Relaxed structures: Sc3Pd2Al3Ga

In Sc3Pd2Al3Ga, every Al atom was replaced by Zn or Sn. Each began in the structure of Sc3Pd2Al3Ga, and the atoms and the lattice relaxed within its symmetry.

Sc3Pd2Al3Ga (P-6), relaxed in PBEsol+D3(BJ)-ATM (our DFT code):
{"group": "P-6", "cell": {"a": 6.655, "c": 3.956}, "sites": [["Al", "3k", 0.0064, 0.7592, 0.5], ["Ga", "1f", "2/3", "1/3", 0.5], ["Pd", "1a", 0, 0, 0], ["Pd", "1d", "1/3", "2/3", 0.5], ["Sc", "3j", 0.0005, 0.4197, 0]]}

Sc3Pd2Al3Ga (P-6), relaxed in r2SCAN+SOC (our DFT code):
{"group": "P-6", "cell": {"a": 6.733, "c": 4.053}, "sites": [["Al", "3k", 0.0079, 0.7621, 0.5], ["Ga", "1f", "2/3", "1/3", 0.5], ["Pd", "1a", 0, 0, 0], ["Pd", "1d", "1/3", "2/3", 0.5], ["Sc", "3j", 0.0001, 0.4191, 0]]}

Sc3Pd2Al3Ga (P-6), relaxed in TM (VASP):
{"group": "P-6", "cell": {"a": 6.708, "c": 4.038}, "sites": [["Al", "3k", 0.0065, 0.7613, 0.5], ["Ga", "1f", "2/3", "1/3", 0.5], ["Pd", "1a", 0, 0, 0], ["Pd", "1d", "1/3", "2/3", 0.5], ["Sc", "3j", 0.0002, 0.4207, 0]]}

Sc3Pd2Al3Ga (P-6), relaxed in vdW-DF-C09 (SIESTA):
{"group": "P-6", "cell": {"a": 6.76, "c": 3.985}, "sites": [["Al", "3k", 0.0062, 0.758, 0.5], ["Ga", "1f", "2/3", "1/3", 0.5], ["Pd", "1a", 0, 0, 0], ["Pd", "1d", "1/3", "2/3", 0.5], ["Sc", "3j", 0.0026, 0.4191, 0]]}

Sc3Pd2Zn3Ga (P-6), relaxed in PBEsol (VASP):
{"group": "P-6", "cell": {"a": 7.214, "c": 3.35}, "sites": [["Ga", "1f", "2/3", "1/3", 0.5], ["Pd", "1a", 0, 0, 0], ["Pd", "1d", "1/3", "2/3", 0.5], ["Sc", "3j", 0.0141, 0.3956, 0], ["Zn", "3k", 0.2798, 0.2732, 0.5]]}

Sc3Pd2Zn3Ga (P-6), relaxed in PBEsol+D3(BJ)-ATM (our DFT code):
{"group": "P-6", "cell": {"a": 7.163, "c": 3.276}, "sites": [["Ga", "1f", "2/3", "1/3", 0.5], ["Pd", "1a", 0, 0, 0], ["Pd", "1d", "1/3", "2/3", 0.5], ["Sc", "3j", 0.0128, 0.393, 0], ["Zn", "3k", 0.2829, 0.2754, 0.5]]}

Sc3Pd2Zn3Ga (P-6), relaxed in r2SCAN+SOC (our DFT code):
{"group": "P-6", "cell": {"a": 7.24, "c": 3.401}, "sites": [["Ga", "1f", "2/3", "1/3", 0.5], ["Pd", "1a", 0, 0, 0], ["Pd", "1d", "1/3", "2/3", 0.5], ["Sc", "3j", 0.0139, 0.3972, 0], ["Zn", "3k", 0.2777, 0.2715, 0.5]]}

Sc3Pd2Zn3Ga (P-6), relaxed in HSE06 (our DFT code):
{"group": "P-6", "cell": {"a": 7.308, "c": 3.398}, "sites": [["Ga", "1f", "2/3", "1/3", 0.5], ["Pd", "1a", 0, 0, 0], ["Pd", "1d", "1/3", "2/3", 0.5], ["Sc", "3j", 0.0148, 0.3968, 0], ["Zn", "3k", 0.2779, 0.2724, 0.5]]}

Sc3Pd2Zn3Ga (P-6), relaxed in vdW-DF-C09 (SIESTA):
{"group": "P-6", "cell": {"a": 7.197, "c": 3.363}, "sites": [["Ga", "1f", "2/3", "1/3", 0.5], ["Pd", "1a", 0, 0, 0], ["Pd", "1d", "1/3", "2/3", 0.5], ["Sc", "3j", 0.0138, 0.3979, 0], ["Zn", "3k", 0.2745, 0.2698, 0.5]]}

Sc3Pd2GaSn3 (P-6), relaxed in PBEsol (VASP):
{"group": "P-6", "cell": {"a": 7.137, "c": 4.0}, "sites": [["Ga", "1f", "2/3", "1/3", 0.5], ["Pd", "1a", 0, 0, 0], ["Pd", "1d", "1/3", "2/3", 0.5], ["Sc", "3j", 0.0055, 0.4062, 0], ["Sn", "3k", 0.005, 0.7399, 0.5]]}

Sc3Pd2GaSn3 (P-6), relaxed in PBEsol+D3(BJ)-ATM (our DFT code):
{"group": "P-6", "cell": {"a": 7.066, "c": 3.945}, "sites": [["Ga", "1f", "2/3", "1/3", 0.5], ["Pd", "1a", 0, 0, 0], ["Pd", "1d", "1/3", "2/3", 0.5], ["Sc", "3j", 0.0045, 0.4064, 0], ["Sn", "3k", 0.0043, 0.739, 0.5]]}

Sc3Pd2GaSn3 (P-6), relaxed in r2SCAN+SOC (our DFT code):
{"group": "P-6", "cell": {"a": 7.146, "c": 4.082}, "sites": [["Ga", "1f", "2/3", "1/3", 0.5], ["Pd", "1a", 0, 0, 0], ["Pd", "1d", "1/3", "2/3", 0.5], ["Sc", "3j", 0.008, 0.4091, 0], ["Sn", "3k", 0.0055, 0.7401, 0.5]]}

Sc3Pd2GaSn3 (P-6), relaxed in TM (VASP):
{"group": "P-6", "cell": {"a": 7.139, "c": 4.011}, "sites": [["Ga", "1f", "2/3", "1/3", 0.5], ["Pd", "1a", 0, 0, 0], ["Pd", "1d", "1/3", "2/3", 0.5], ["Sc", "3j", 0.004, 0.4068, 0], ["Sn", "3k", 0.005, 0.7412, 0.5]]}

Sc3Pd2GaSn3 (P-6), relaxed in HSE06 (our DFT code):
{"group": "P-6", "cell": {"a": 7.113, "c": 4.117}, "sites": [["Ga", "1f", "2/3", "1/3", 0.5], ["Pd", "1a", 0, 0, 0], ["Pd", "1d", "1/3", "2/3", 0.5], ["Sc", "3j", 0.0102, 0.4138, 0], ["Sn", "3k", 0.0068, 0.742, 0.5]]}

Sc3Pd2GaSn3 (P-6), relaxed in vdW-DF-C09 (SIESTA):
{"group": "P-6", "cell": {"a": 7.189, "c": 3.99}, "sites": [["Ga", "1f", "2/3", "1/3", 0.5], ["Pd", "1a", 0, 0, 0], ["Pd", "1d", "1/3", "2/3", 0.5], ["Sc", "3j", 0.0077, 0.4047, 0], ["Sn", "3k", 0.003, 0.7375, 0.5]]}

Sc3Pd2GaSn3 (P-6), held on the lattice of Sc3Pd2Al3Ga, relaxed in r2SCAN (our DFT code):
{"group": "P-6", "cell": {"a": 6.731, "c": 4.058}, "sites": [["Ga", "1f", "2/3", "1/3", 0.5], ["Pd", "1a", 0, 0, 0], ["Pd", "1d", "1/3", "2/3", 0.5], ["Sc", "3j", 0.0046, 0.4184, 0], ["Sn", "3k", 0.0037, 0.7429, 0.5]]}

Sc3Pd2GaSn3 (P-6), held on the lattice of Sc3Pd2Al3Ga, relaxed in PBEsol (VASP):
{"group": "P-6", "cell": {"a": 6.724, "c": 3.998}, "sites": [["Ga", "1f", "2/3", "1/3", 0.5], ["Pd", "1a", 0, 0, 0], ["Pd", "1d", "1/3", "2/3", 0.5], ["Sc", "3j", 0.0036, 0.4163, 0], ["Sn", "3k", 0.0032, 0.7421, 0.5]]}

Sc3Pd2GaSn3 (P-6), held on the lattice of Sc3Pd2Al3Ga, relaxed in PBEsol+D3(BJ)-ATM (our DFT code):
{"group": "P-6", "cell": {"a": 6.655, "c": 3.956}, "sites": [["Ga", "1f", "2/3", "1/3", 0.5], ["Pd", "1a", 0, 0, 0], ["Pd", "1d", "1/3", "2/3", 0.5], ["Sc", "3j", 0.0028, 0.4164, 0], ["Sn", "3k", 0.0023, 0.7417, 0.5]]}

Sc3Pd2GaSn3 (P-6), held on the lattice of Sc3Pd2Al3Ga, relaxed in r2SCAN+SOC (our DFT code):
{"group": "P-6", "cell": {"a": 6.733, "c": 4.053}, "sites": [["Ga", "1f", "2/3", "1/3", 0.5], ["Pd", "1a", 0, 0, 0], ["Pd", "1d", "1/3", "2/3", 0.5], ["Sc", "3j", 0.0049, 0.4182, 0], ["Sn", "3k", 0.0036, 0.7427, 0.5]]}

Sc3Pd2GaSn3 (P-6), held on the lattice of Sc3Pd2Al3Ga, relaxed in TM (VASP):
{"group": "P-6", "cell": {"a": 6.709, "c": 4.038}, "sites": [["Ga", "1f", "2/3", "1/3", 0.5], ["Pd", "1a", 0, 0, 0], ["Pd", "1d", "1/3", "2/3", 0.5], ["Sc", "3j", 0.0027, 0.4185, 0], ["Sn", "3k", 0.0035, 0.7441, 0.5]]}

Sc3Pd2GaSn3 (P-6), held on the lattice of Sc3Pd2Al3Ga, relaxed in HSE06 (our DFT code):
{"group": "P-6", "cell": {"a": 6.745, "c": 4.057}, "sites": [["Ga", "1f", "2/3", "1/3", 0.5], ["Pd", "1a", 0, 0, 0], ["Pd", "1d", "1/3", "2/3", 0.5], ["Sc", "3j", 0.0058, 0.4196, 0], ["Sn", "3k", 0.0047, 0.7438, 0.5]]}

Sc3Pd2GaSn3 (P-6), held on the lattice of Sc3Pd2Al3Ga, relaxed in vdW-DF-C09 (SIESTA):
{"group": "P-6", "cell": {"a": 6.762, "c": 3.983}, "sites": [["Ga", "1f", "2/3", "1/3", 0.5], ["Pd", "1a", 0, 0, 0], ["Pd", "1d", "1/3", "2/3", 0.5], ["Sc", "3j", 0.0048, 0.4147, 0], ["Sn", "3k", 0.0022, 0.7409, 0.5]]}
